Relaxed structures from a DFT study of an adlayer of CH3O on Si-terminated NbSi2(10-12)

They can include metastable forms and reference structures, such as a clean host or a free molecule. Learned potentials proposed many of the starting structures, and made any amorphous part.

A slab (C18H54Nb27O18Si60), relaxed in rev-vdW-DF2 with the first 45 atoms held:
177
Lattice="14.3393 0 0 -4.658 10.7008 0 0 0 25" pbc="T T F"
Si 10.837 1.617 6
Si 6.56 2.243 6.037
Si -0.275 5.184 6
Si 9.787 5.81 6.037
Si 2.952 8.751 6
Si -1.325 9.377 6.037
Si 13.782 0.504 6.487
Si 2.67 4.071 6.487
Si 5.897 7.638 6.487
Nb 8.364 0.541 6.881
Si 4.105 1.081 6.863
Nb 11.592 4.108 6.881
Si 7.332 4.648 6.863
Nb 0.479 7.674 6.881
Si 10.559 8.215 6.863
Nb 0.284 2.986 7.313
Nb 3.511 6.553 7.313
Nb 6.738 10.12 7.313
Nb 1.702 0.082 7.744
Nb 4.929 3.648 7.744
Nb 8.156 7.215 7.744
Si 9.119 3.031 7.763
Si -1.993 6.598 7.763
Si 1.234 10.165 7.763
Si 12.238 1.901 8.138
Si 1.126 5.468 8.138
Si 4.353 9.035 8.138
Si 6.803 2.023 8.588
Si 2.526 2.649 8.626
Si 10.03 5.59 8.588
Si 5.753 6.216 8.626
Si -1.082 9.157 8.588
Si 8.981 9.783 8.626
Si 9.748 0.911 9.076
Si -1.364 4.478 9.076
Si 1.863 8.045 9.076
Nb 4.331 0.947 9.47
Si 0.071 1.487 9.451
Nb 7.558 4.514 9.47
Si 3.298 5.054 9.451
Nb 10.785 8.081 9.47
Si 6.525 8.621 9.451
Nb 10.589 3.393 9.901
Nb -0.523 6.96 9.901
Nb 2.704 10.526 9.901
Nb 11.997 0.448 10.22
Si 5.084 3.406 10.312
Nb 0.913 4.055 10.276
Nb 4.092 7.645 10.301
Si -2.798 10.588 10.341
Si 8.307 6.991 10.388
Si 8.237 2.285 10.665
Si 11.462 5.865 10.71
Si 0.341 9.421 10.739
Si 12.841 3.018 11.194
Si 5.987 6.017 11.172
Si 9.175 9.552 11.248
Si 2.712 2.424 11.291
Si 1.727 6.651 11.271
Si 4.961 10.138 11.261
Si 5.724 1.296 11.738
Si 9.025 4.894 11.654
Si -2.223 8.498 11.743
Nb 3.571 4.963 11.976
Nb 0.273 1.385 12.086
Si 10.417 1.825 12.074
Si -0.624 5.453 12.092
Si 2.46 9.053 12.105
Nb 6.727 8.443 12.167
Nb 6.621 3.759 12.303
Nb 3.414 0.185 12.418
Nb 9.765 7.326 12.522
Si 12.257 0.375 12.765
Nb 8.014 0.847 12.801
Si 1.069 3.924 12.848
Nb 11.303 4.315 12.806
Si 4.42 7.33 12.877
Nb 0.068 7.971 12.893
Si 4.243 2.726 13.227
Si -3.565 10.042 13.3
Si -2.231 6.668 13.382
Si 8.872 3.225 13.522
O 6.704 5.111 14.003
Si 2.404 5.549 14.095
Si 7.213 6.764 14.167
O 9.961 8.846 14.24
Si 0.643 10.208 14.225
Si 5.684 9.364 14.348
O 8.902 6.499 14.426
O 9.506 0.188 14.524
O 6.729 0.449 14.548
O 12.521 3.408 14.459
O 1.235 6.731 14.539
O -2.304 10.371 14.457
Si -0.37 2.365 14.589
O 4.287 8.281 14.592
O -1.454 7.502 14.662
O 4.199 2.096 14.821
H 10.236 2.1 14.894
H 6.262 3.319 14.856
H 2.269 8.598 14.89
H 8.621 10.231 15.003
H 11.428 0.845 15.102
C 6.104 4.385 15.065
H 5.031 4.59 15.055
O 8.995 3.783 15.166
C 9.028 9.248 15.241
C 10.375 1.086 15.255
H 8.204 8.544 15.302
H 10.632 6.141 15.429
H 1.918 1.431 15.473
H 7.48 2.079 15.482
C 3.196 8.612 15.469
O 0.605 3.366 15.595
H 11.084 4.375 15.556
O 2.959 5.114 15.617
C 2.059 0.36 15.667
C 12.099 3.993 15.695
C 9.597 6.404 15.662
C 6.995 1.146 15.76
O 13.333 1.347 15.783
O 6.628 6.849 15.754
H -2.994 8.265 15.821
H -0.091 5.962 15.945
C 0.723 6.694 15.884
C -1.973 7.907 15.934
O 6.293 9.401 15.944
H 3.377 9.612 15.856
O 0.184 10.008 15.866
H 6.546 4.628 16.034
H -1.567 4.812 15.99
H 0.364 7.69 16.125
H -3.509 10.653 16.118
C 4.048 2.524 16.161
H 9.591 7.348 16.21
H 9.532 9.295 16.223
H 10.161 1.028 16.328
H 6.076 1.353 16.306
H 3.136 3.111 16.289
H 9.155 5.641 16.289
H 4.513 6.348 16.267
H 3.147 7.897 16.293
H -1.356 8.725 16.304
H 2.895 0.206 16.354
H 7.682 0.575 16.405
H 4.91 3.117 16.504
H 12.067 3.231 16.487
C 8.926 3.463 16.537
H 1.5 6.406 16.591
H -1.947 7.054 16.636
H 9.012 2.393 16.748
C 3.735 5.675 16.655
H 4.001 1.634 16.803
C 0.719 3.389 17.003
H 7.976 3.811 16.98
C 13.208 0.997 17.135
H 9.748 3.962 17.084
C 7.025 6.801 17.096
H 12.56 0.108 17.199
H 4.225 4.861 17.212
C 5.579 9.411 17.154
H 1.73 9.564 17.227
C 0.672 9.866 17.181
H 4.851 10.241 17.227
H 1.396 4.213 17.271
H 7.587 5.888 17.35
H 5.021 8.476 17.317
H 1.153 2.455 17.401
H 3.105 6.217 17.387
H 7.644 7.671 17.377
H -0.245 3.561 17.511
H -0.16 0.748 17.598
H 12.745 1.797 17.743
H 6.126 6.809 17.736
H 0.084 9.093 17.711
H 5.221 0.104 17.753
H 6.294 9.527 17.987

A slab (C18H54Nb27O18Si60), relaxed in rev-vdW-DF2 with the first 45 atoms held:
177
Lattice="14.3393 0 0 -4.658 10.7008 0 0 0 25" pbc="T T F"
Si 10.837 1.617 6
Si 6.56 2.243 6.037
Si -0.275 5.184 6
Si 9.787 5.81 6.037
Si 2.952 8.751 6
Si -1.325 9.377 6.037
Si 13.782 0.504 6.487
Si 2.67 4.071 6.487
Si 5.897 7.638 6.487
Nb 8.364 0.541 6.881
Si 4.105 1.081 6.863
Nb 11.592 4.108 6.881
Si 7.332 4.648 6.863
Nb 0.479 7.674 6.881
Si 10.559 8.215 6.863
Nb 0.284 2.986 7.313
Nb 3.511 6.553 7.313
Nb 6.738 10.12 7.313
Nb 1.702 0.082 7.744
Nb 4.929 3.648 7.744
Nb 8.156 7.215 7.744
Si 9.119 3.031 7.763
Si -1.993 6.598 7.763
Si 1.234 10.165 7.763
Si 12.238 1.901 8.138
Si 1.126 5.468 8.138
Si 4.353 9.035 8.138
Si 6.803 2.023 8.588
Si 2.526 2.649 8.626
Si 10.03 5.59 8.588
Si 5.753 6.216 8.626
Si -1.082 9.157 8.588
Si 8.981 9.783 8.626
Si 9.748 0.911 9.076
Si -1.364 4.478 9.076
Si 1.863 8.045 9.076
Nb 4.331 0.947 9.47
Si 0.071 1.487 9.451
Nb 7.558 4.514 9.47
Si 3.298 5.054 9.451
Nb 10.785 8.081 9.47
Si 6.525 8.621 9.451
Nb 10.589 3.393 9.901
Nb -0.523 6.96 9.901
Nb 2.704 10.526 9.901
Nb 11.992 0.462 10.258
Si 5.102 3.449 10.322
Nb 0.91 4.051 10.275
Nb 4.099 7.642 10.295
Si -2.817 10.581 10.318
Si 8.338 6.966 10.38
Si 8.216 2.298 10.722
Si 11.434 5.856 10.7
Si 0.353 9.413 10.692
Si 12.838 3.007 11.203
Si 6.02 6.028 11.181
Si 2.705 2.441 11.293
Si 1.708 6.622 11.259
Si 9.195 9.556 11.257
Si 4.97 10.171 11.268
Si 5.738 1.348 11.732
Si 8.99 4.859 11.684
Si -2.244 8.492 11.716
Nb 3.563 4.999 11.982
Si -0.696 5.41 12.034
Nb 0.272 1.354 12.087
Si 10.381 1.833 12.099
Nb 6.798 8.469 12.089
Si 2.549 8.991 12.062
Nb 3.386 0.183 12.335
Nb 6.598 3.8 12.4
Nb 9.767 7.33 12.527
Si 12.228 0.45 12.833
Si 1.022 3.881 12.84
Nb 11.285 4.321 12.807
Nb 0.045 7.941 12.826
Nb 7.98 0.845 12.864
Si 4.551 7.295 12.853
Si 4.245 2.766 13.164
Si -3.543 10.017 13.325
Si -2.231 6.687 13.356
Si 0.989 10.225 13.446
Si 8.437 3.108 14.087
Si 2.207 5.48 14.122
O 6.505 5.271 14.174
Si 7.277 6.825 14.174
Si 5.83 9.518 14.223
O 10.026 8.806 14.28
O 8.929 6.365 14.385
O -2.172 10.238 14.395
Si -0.358 2.216 14.54
O -1.448 3.626 14.474
O 9.988 3.769 14.549
O 1.226 6.879 14.496
O 4.682 8.093 14.533
O 4.504 10.629 14.474
O 3.852 2.225 14.708
H 4.697 4.497 14.709
O -1.448 7.489 14.662
O 6.315 0.274 14.835
C 5.5 5.057 15.173
H -0.243 5.151 15.158
H 2.818 8.69 15.151
H 11.185 2.308 15.377
H 10.626 5.956 15.429
C 9.251 9.182 15.429
H 8.947 10.227 15.36
H 2.193 1.23 15.516
C -1.143 4.606 15.465
H -1.981 5.303 15.534
H 5.091 6.006 15.52
C 3.652 8.078 15.507
H 8.358 8.568 15.489
O 13.065 1.287 15.64
O 0.812 2.81 15.626
C 9.57 6.148 15.639
H 3.355 7.037 15.616
C 2.334 0.164 15.661
H 8.155 1.147 15.749
O 7.684 3.175 15.655
C 10.576 3.153 15.705
O 2.661 5.002 15.667
H 0.457 8.288 15.747
O 6.499 9.816 15.724
C 8.969 0.432 15.802
O 6.949 7.194 15.805
C 0.892 7.292 15.826
H 5.555 2.441 15.859
H -2.976 8.164 15.88
C 4.464 2.445 15.959
H 5.927 4.505 16.008
C -1.945 7.827 15.95
H 9.142 5.276 16.137
H 9.882 0.908 16.152
H 11.187 3.887 16.237
H -3.172 10.434 16.208
C 1.411 10.616 16.193
H 0.174 6.609 16.291
H 9.48 7.022 16.291
H 9.846 9.033 16.349
H 0.352 10.362 16.333
H -1.42 10.689 16.259
H 9.802 2.822 16.389
H 4.139 3.399 16.384
H -1.339 8.63 16.384
H -0.978 4.161 16.458
H 1.768 7.352 16.473
H 4.038 8.441 16.466
H 2.016 9.758 16.512
H 4.046 10.334 16.501
H -1.891 6.955 16.628
H 4.156 1.649 16.651
H 6.311 0.764 16.844
C 12.691 1.45 16.987
C 1.058 2.532 16.981
H 7.374 5.503 16.964
C 7.034 6.537 17.046
H 11.605 1.313 17.09
C 7.769 3.136 17.056
C 2.593 5.217 17.055
C 6.4 9.469 17.074
H 2.137 2.606 17.17
H 0.742 1.523 17.282
H 5.759 8.599 17.258
H 8.111 2.15 17.43
H 12.937 2.438 17.403
H 1.558 5.267 17.428
H 3.122 6.14 17.358
H 6.765 3.313 17.487
H 8.449 3.897 17.481
H 6.042 6.52 17.538
H 7.402 9.236 17.473
H 13.177 0.682 17.617
H 0.55 3.258 17.647
H 3.095 4.386 17.574
H 7.732 7.073 17.715
H 5.999 10.313 17.665

A slab (C18H54Nb27O18Si60), relaxed in rev-vdW-DF2 with the first 45 atoms held:
177
Lattice="14.3393 0 0 -4.658 10.7008 0 0 0 25" pbc="T T F"
Si 10.837 1.617 6
Si 6.56 2.243 6.037
Si -0.275 5.184 6
Si 9.787 5.81 6.037
Si 2.952 8.751 6
Si -1.325 9.377 6.037
Si 13.782 0.504 6.487
Si 2.67 4.071 6.487
Si 5.897 7.638 6.487
Nb 8.364 0.541 6.881
Si 4.105 1.081 6.863
Nb 11.592 4.108 6.881
Si 7.332 4.648 6.863
Nb 0.479 7.674 6.881
Si 10.559 8.215 6.863
Nb 0.284 2.986 7.313
Nb 3.511 6.553 7.313
Nb 6.738 10.12 7.313
Nb 1.702 0.082 7.744
Nb 4.929 3.648 7.744
Nb 8.156 7.215 7.744
Si 9.119 3.031 7.763
Si -1.993 6.598 7.763
Si 1.234 10.165 7.763
Si 12.238 1.901 8.138
Si 1.126 5.468 8.138
Si 4.353 9.035 8.138
Si 6.803 2.023 8.588
Si 2.526 2.649 8.626
Si 10.03 5.59 8.588
Si 5.753 6.216 8.626
Si -1.082 9.157 8.588
Si 8.981 9.783 8.626
Si 9.748 0.911 9.076
Si -1.364 4.478 9.076
Si 1.863 8.045 9.076
Nb 4.331 0.947 9.47
Si 0.071 1.487 9.451
Nb 7.558 4.514 9.47
Si 3.298 5.054 9.451
Nb 10.785 8.081 9.47
Si 6.525 8.621 9.451
Nb 10.589 3.393 9.901
Nb -0.523 6.96 9.901
Nb 2.704 10.526 9.901
Nb 11.992 0.462 10.258
Si 5.103 3.449 10.322
Nb 0.91 4.052 10.274
Nb 4.099 7.642 10.296
Si -2.816 10.581 10.318
Si 8.339 6.966 10.38
Si 8.216 2.298 10.722
Si 11.434 5.857 10.7
Si 0.352 9.413 10.693
Si 12.839 3.008 11.202
Si 6.021 6.028 11.181
Si 2.704 2.441 11.293
Si 1.708 6.623 11.26
Si 9.196 9.556 11.257
Si 4.97 10.171 11.268
Si 5.738 1.347 11.732
Si 8.99 4.859 11.684
Si -2.245 8.494 11.718
Nb 3.564 5 11.982
Si -0.696 5.41 12.034
Nb 0.273 1.355 12.085
Si 10.381 1.833 12.098
Nb 6.8 8.469 12.088
Si 2.548 8.991 12.062
Nb 3.386 0.184 12.336
Nb 6.598 3.801 12.4
Nb 9.766 7.33 12.527
Si 12.229 0.453 12.834
Si 1.024 3.885 12.839
Nb 11.286 4.321 12.807
Nb 0.046 7.941 12.828
Nb 7.981 0.846 12.864
Si 4.554 7.297 12.851
Si 4.246 2.766 13.162
Si -3.541 10.022 13.329
Si -2.231 6.688 13.356
Si 0.989 10.225 13.448
Si 8.439 3.108 14.088
Si 2.214 5.481 14.127
O 6.504 5.271 14.174
Si 7.278 6.825 14.173
Si 5.834 9.525 14.221
O 10.027 8.807 14.279
O 8.929 6.363 14.385
O -2.174 10.244 14.403
Si -0.355 2.217 14.535
O -1.452 3.624 14.469
O 1.225 6.874 14.499
O 4.685 8.098 14.529
O 4.507 10.634 14.475
O 9.991 3.765 14.551
O 3.855 2.222 14.705
H 4.696 4.498 14.712
O -1.446 7.49 14.662
O 6.315 0.271 14.838
H -0.251 5.154 15.147
H 2.819 8.702 15.138
C 5.5 5.059 15.175
H 11.186 2.3 15.377
H 10.627 5.955 15.428
C 9.253 9.18 15.43
H 8.948 10.226 15.363
H 2.199 1.236 15.527
C -1.147 4.606 15.458
H -1.988 5.299 15.531
H 5.092 6.01 15.52
C 3.649 8.084 15.496
H 8.361 8.566 15.49
O 13.078 1.288 15.642
O 0.818 2.821 15.609
C 9.571 6.147 15.639
H 3.346 7.045 15.594
C 2.329 0.168 15.669
C 10.578 3.146 15.705
O 7.685 3.177 15.656
O 2.653 4.998 15.676
O 6.503 9.82 15.722
C 8.968 0.432 15.804
H 8.156 1.148 15.752
O 6.948 7.197 15.803
C 0.894 7.282 15.831
H 0.451 8.275 15.756
H 5.56 2.435 15.853
H -2.975 8.161 15.881
C 4.47 2.439 15.956
H 5.928 4.508 16.01
C -1.942 7.828 15.95
H 9.144 5.274 16.137
H 9.881 0.904 16.159
H 11.191 3.878 16.239
H -3.184 10.446 16.21
C 1.408 10.61 16.194
H 0.184 6.592 16.299
H 9.482 7.021 16.291
H 9.849 9.029 16.349
H 0.348 10.359 16.331
H -1.43 10.684 16.274
H 9.804 2.817 16.389
H 4.145 3.393 16.381
H -1.339 8.633 16.383
H -0.976 4.163 16.451
H 1.772 7.348 16.475
H 4.03 8.439 16.459
H 2.01 9.75 16.512
H 4.042 10.331 16.499
H 4.161 1.644 16.647
H -1.885 6.956 16.629
H 6.309 0.756 16.847
C 12.71 1.452 16.99
C 1.072 2.576 16.968
H 7.376 5.507 16.963
C 7.037 6.541 17.044
H 11.624 1.316 17.099
H 2.152 2.662 17.148
C 7.771 3.139 17.057
C 2.649 5.241 17.061
C 6.401 9.473 17.072
H 0.763 1.571 17.293
H 3.197 6.163 17.326
H 5.756 8.606 17.253
H 8.113 2.153 17.432
H 12.958 2.44 17.405
H 6.768 3.317 17.489
H 8.453 3.899 17.48
H 1.63 5.31 17.475
H 6.046 6.526 17.539
H 7.402 9.234 17.472
H 13.198 0.684 17.618
H 0.563 3.314 17.619
H 3.162 4.414 17.576
H 7.737 7.078 17.711
H 6.004 10.319 17.663

A slab (C18H54Nb27O18Si60), relaxed in rev-vdW-DF2 with the first 45 atoms held:
177
Lattice="14.3393 0 0 -4.658 10.7008 0 0 0 25" pbc="T T F"
Si 10.837 1.617 6
Si 6.56 2.243 6.037
Si -0.275 5.184 6
Si 9.787 5.81 6.037
Si 2.952 8.751 6
Si -1.325 9.377 6.037
Si 13.782 0.504 6.487
Si 2.67 4.071 6.487
Si 5.897 7.638 6.487
Nb 8.364 0.541 6.881
Si 4.105 1.081 6.863
Nb 11.592 4.108 6.881
Si 7.332 4.648 6.863
Nb 0.479 7.674 6.881
Si 10.559 8.215 6.863
Nb 0.284 2.986 7.313
Nb 3.511 6.553 7.313
Nb 6.738 10.12 7.313
Nb 1.702 0.082 7.744
Nb 4.929 3.648 7.744
Nb 8.156 7.215 7.744
Si 9.119 3.031 7.763
Si -1.993 6.598 7.763
Si 1.234 10.165 7.763
Si 12.238 1.901 8.138
Si 1.126 5.468 8.138
Si 4.353 9.035 8.138
Si 6.803 2.023 8.588
Si 2.526 2.649 8.626
Si 10.03 5.59 8.588
Si 5.753 6.216 8.626
Si -1.082 9.157 8.588
Si 8.981 9.783 8.626
Si 9.748 0.911 9.076
Si -1.364 4.478 9.076
Si 1.863 8.045 9.076
Nb 4.331 0.947 9.47
Si 0.071 1.487 9.451
Nb 7.558 4.514 9.47
Si 3.298 5.054 9.451
Nb 10.785 8.081 9.47
Si 6.525 8.621 9.451
Nb 10.589 3.393 9.901
Nb -0.523 6.96 9.901
Nb 2.704 10.526 9.901
Nb 11.99 0.477 10.231
Si 5.12 3.395 10.327
Nb 0.908 4.053 10.277
Nb 4.093 7.657 10.285
Si 8.338 6.969 10.351
Si -2.779 10.599 10.39
Si 8.225 2.283 10.736
Si 11.436 5.842 10.712
Si 0.338 9.428 10.78
Si 5.986 5.964 11.129
Si 12.818 3.011 11.226
Si 9.188 9.552 11.213
Si 4.948 10.188 11.249
Si 2.697 2.369 11.258
Si 1.714 6.65 11.269
Si 5.768 1.253 11.747
Si -2.175 8.507 11.726
Si 8.966 4.885 11.764
Nb 3.516 4.962 11.969
Nb 6.739 8.466 11.979
Nb 0.255 1.36 12.098
Si 10.393 1.821 12.096
Si -0.705 5.394 12.059
Si 2.437 9.067 12.091
Nb 6.62 3.791 12.41
Nb 9.789 7.369 12.53
Nb 3.473 0.213 12.639
Si 4.415 7.226 12.747
Si 12.268 0.321 12.767
Si 0.988 3.876 12.839
Nb 8.021 0.805 12.903
Nb 11.241 4.314 12.865
Nb 0.088 7.898 12.909
Si 4.293 2.838 13.001
Si 7.341 6.353 13.258
Si -3.608 9.998 13.3
Si -2.239 6.666 13.36
Si 8.422 3.017 14.21
O 6.507 5.207 14.216
Si 2.351 5.301 14.196
O 9.908 8.819 14.226
Si 5.728 9.105 14.167
O 3.721 1.899 14.311
O 4.213 8.172 14.279
Si 0.755 9.956 14.303
O 8.655 6.571 14.36
O 12.716 3.502 14.519
O -2.288 10.128 14.46
Si -0.383 2.221 14.58
O 4.897 10.554 14.581
O 6.796 0.227 14.722
O 9.921 3.786 14.737
O 1.258 6.567 14.67
O -1.444 7.411 14.681
H 10.659 1.593 14.78
H -0.57 5.184 15.059
H 4.855 5.985 15.146
H 5.517 2.327 15.294
H 2.435 8.443 15.257
H 8.182 8.55 15.298
C 10.407 0.696 15.352
H 1.93 1.2 15.424
C -1.384 4.569 15.445
C 5.742 5.399 15.39
C 9.124 9.075 15.395
C 4.475 2.058 15.524
H 12.046 5.174 15.515
C 3.451 8.099 15.471
H 8.935 10.147 15.481
H 11.352 0.192 15.572
O 0.748 2.975 15.621
C 2.088 0.148 15.661
O 7.543 3.122 15.69
O 2.894 4.756 15.693
C 8.824 6.192 15.71
O 6.28 8.52 15.662
O 13.203 1.245 15.779
H 5.431 4.42 15.754
H 3.438 7.066 15.812
H -3.165 7.667 15.796
H 8.439 5.186 15.861
C -2.081 7.676 15.929
O 0.203 9.647 15.912
H 9.892 6.223 15.954
C 7.199 0.395 16.085
H 8.131 0.949 16.09
H 4.45 1.125 16.087
H 3.998 2.855 16.1
H 11.311 3.053 16.084
C 10.349 3.559 16.096
C 0.92 6.683 16.063
H 0.129 7.415 16.146
H -3.461 10.435 16.147
H 6.33 5.927 16.156
H 3.936 8.721 16.225
H 2.934 0.041 16.346
H 9.907 0.949 16.3
H -1.772 8.659 16.283
H 9.665 8.72 16.291
H 8.288 6.889 16.375
H -1.137 4.197 16.452
H 0.603 5.717 16.474
H 6.45 0.967 16.639
H 9.635 2.93 16.625
H 10.436 4.511 16.636
H 2.69 10.133 16.577
H -1.801 6.906 16.671
H 1.769 7.039 16.661
C 1.123 2.716 16.949
H 2.213 2.791 17.038
C 3.217 5.03 17.032
C 6.237 8.857 17.025
C 12.855 1.422 17.136
C 7.441 3.293 17.077
H 3.819 5.947 17.154
H 11.783 1.218 17.288
H 0.84 1.714 17.297
C 0.339 9.63 17.309
H 5.485 9.63 17.263
H 6.373 3.284 17.367
H 3.825 4.202 17.436
H 7.871 4.248 17.431
H 7.221 9.23 17.365
H 13.052 2.434 17.52
H 7.937 2.477 17.638
H 0.673 3.457 17.643
H 5.993 7.952 17.613
H 1.277 9.149 17.64
H 2.322 5.123 17.668
H 0.309 10.646 17.748
H 13.413 0.704 17.769
H -0.495 9.058 17.755

A slab (C19H57Nb27O19Si60), relaxed in rev-vdW-DF2 with the first 45 atoms held:
182
Lattice="14.3393 0 0 -4.658 10.7008 0 0 0 25" pbc="T T F"
Si 10.837 1.617 6
Si 6.56 2.243 6.037
Si -0.275 5.184 6
Si 9.787 5.81 6.037
Si 2.952 8.751 6
Si -1.325 9.377 6.037
Si 13.782 0.504 6.487
Si 2.67 4.071 6.487
Si 5.897 7.638 6.487
Nb 8.364 0.541 6.881
Si 4.105 1.081 6.863
Nb 11.592 4.108 6.881
Si 7.332 4.648 6.863
Nb 0.479 7.674 6.881
Si 10.559 8.215 6.863
Nb 0.284 2.986 7.313
Nb 3.511 6.553 7.313
Nb 6.738 10.12 7.313
Nb 1.702 0.082 7.744
Nb 4.929 3.648 7.744
Nb 8.156 7.215 7.744
Si 9.119 3.031 7.763
Si -1.993 6.598 7.763
Si 1.234 10.165 7.763
Si 12.238 1.901 8.138
Si 1.126 5.468 8.138
Si 4.353 9.035 8.138
Si 6.803 2.023 8.588
Si 2.526 2.649 8.626
Si 10.03 5.59 8.588
Si 5.753 6.216 8.626
Si -1.082 9.157 8.588
Si 8.981 9.783 8.626
Si 9.748 0.911 9.076
Si -1.364 4.478 9.076
Si 1.863 8.045 9.076
Nb 4.331 0.947 9.47
Si 0.071 1.487 9.451
Nb 7.558 4.514 9.47
Si 3.298 5.054 9.451
Nb 10.785 8.081 9.47
Si 6.525 8.621 9.451
Nb 10.589 3.393 9.901
Nb -0.523 6.96 9.901
Nb 2.704 10.526 9.901
Nb 11.989 0.461 10.24
Si 5.106 3.424 10.336
Nb 0.914 4.06 10.275
Nb 4.092 7.645 10.285
Si -2.796 10.588 10.343
Si 8.324 6.957 10.379
Si 8.209 2.292 10.718
Si 11.44 5.852 10.698
Si 0.354 9.427 10.753
Si 12.837 3.014 11.196
Si 6.003 6.016 11.182
Si 9.18 9.543 11.226
Si 2.704 2.417 11.283
Si 1.709 6.668 11.276
Si 4.956 10.16 11.273
Si 9.005 4.845 11.68
Si -2.2 8.501 11.707
Si 5.731 1.294 11.765
Nb 3.545 5.006 11.973
Si -0.672 5.405 12.043
Nb 0.265 1.351 12.053
Si 10.359 1.841 12.086
Nb 6.776 8.451 12.082
Si 2.491 9.06 12.124
Nb 3.41 0.189 12.447
Nb 6.6 3.797 12.408
Nb 9.779 7.334 12.5
Si 12.222 0.422 12.79
Si 1.045 3.882 12.839
Nb 11.293 4.311 12.822
Si 4.459 7.354 12.824
Nb 7.989 0.85 12.868
Nb 0.072 7.965 12.906
Si 4.237 2.774 13.126
Si -2.221 6.681 13.326
Si -3.596 9.979 13.264
Si 8.48 3.219 14.124
O 6.446 5.244 14.149
Si 7.198 6.812 14.133
Si 2.264 5.468 14.168
O 9.977 8.782 14.239
Si 5.835 9.44 14.214
O 8.855 6.381 14.306
Si 0.559 10.149 14.292
O 9.362 0.039 14.45
O -1.498 3.592 14.411
O -2.321 10.293 14.409
Si -0.392 2.197 14.485
O 4.557 8.186 14.499
O 1.222 6.797 14.578
O 6.663 0.327 14.713
O 3.716 2.352 14.682
O 10.053 3.817 14.67
H 4.656 4.444 14.716
O -1.472 7.458 14.655
H 10.796 1.463 14.892
H 2.61 8.626 15.009
H -0.257 5.086 15.072
C 5.434 5.061 15.146
H 8.769 10.188 15.184
C 9.888 1.036 15.324
H 9.102 1.772 15.438
C -1.17 4.577 15.391
H -1.99 5.292 15.441
H 4.991 6.021 15.418
H 10.536 6.027 15.367
C 9.172 9.19 15.355
H 5.617 2.445 15.533
O 0.785 2.81 15.53
C 3.541 8.297 15.486
H 8.337 8.511 15.482
O 12.989 1.308 15.591
C 9.483 6.223 15.57
C 2.001 0.166 15.668
H 0.958 0.491 15.653
O 7.705 3.286 15.69
O 2.659 4.956 15.718
O 6.489 9.633 15.748
C 4.56 2.362 15.818
O 6.894 7.128 15.776
H -3.066 8.022 15.845
H 2.627 1.031 15.852
H 11.476 2.956 15.895
C 0.882 7.069 15.949
H 3.426 7.31 15.932
C -2.026 7.715 15.941
O -0.07 10.009 15.901
C 10.581 3.563 15.99
H 5.864 4.58 16.024
H 0.308 7.986 15.95
C 7.031 0.329 16.098
H 9.037 5.38 16.096
H 8.094 0.498 16.198
H 9.393 7.118 16.191
H 3.863 9.008 16.246
H 10.093 0.657 16.326
H 9.787 9.193 16.273
H 4.401 1.44 16.382
H -1.033 4.139 16.392
H 0.301 6.252 16.393
H -1.461 8.514 16.405
H 4.304 3.207 16.469
H 10.83 4.503 16.494
H -2.546 10.123 16.465
H 6.489 1.111 16.63
H 9.862 3.042 16.612
H -1.961 6.816 16.581
H 1.769 7.223 16.566
H 2.153 10.069 16.564
C 1.124 2.715 16.882
C 12.82 1.296 16.989
H 2.208 2.843 16.978
H 7.341 5.465 16.957
C 6.996 6.496 17.025
C 7.76 3.176 17.091
C 2.937 5.232 17.066
C 6.171 9.334 17.073
H 11.768 1.081 17.223
H 3.592 6.111 17.204
H 5.562 8.429 17.181
H 0.868 1.744 17.335
C -0.012 10.001 17.303
H 8.221 2.228 17.428
H 13.43 0.497 17.455
H 13.077 2.252 17.472
H 6.73 3.2 17.496
H 0.632 3.507 17.485
H 3.469 4.381 17.518
H 6.011 6.478 17.53
H 8.322 3.996 17.573
H 7.102 9.19 17.648
H 5.613 10.162 17.563
H 5.069 0.224 17.732
H 2.017 5.392 17.653
H 7.697 7.049 17.678
H 0.589 9.153 17.686
H -1.03 9.897 17.721
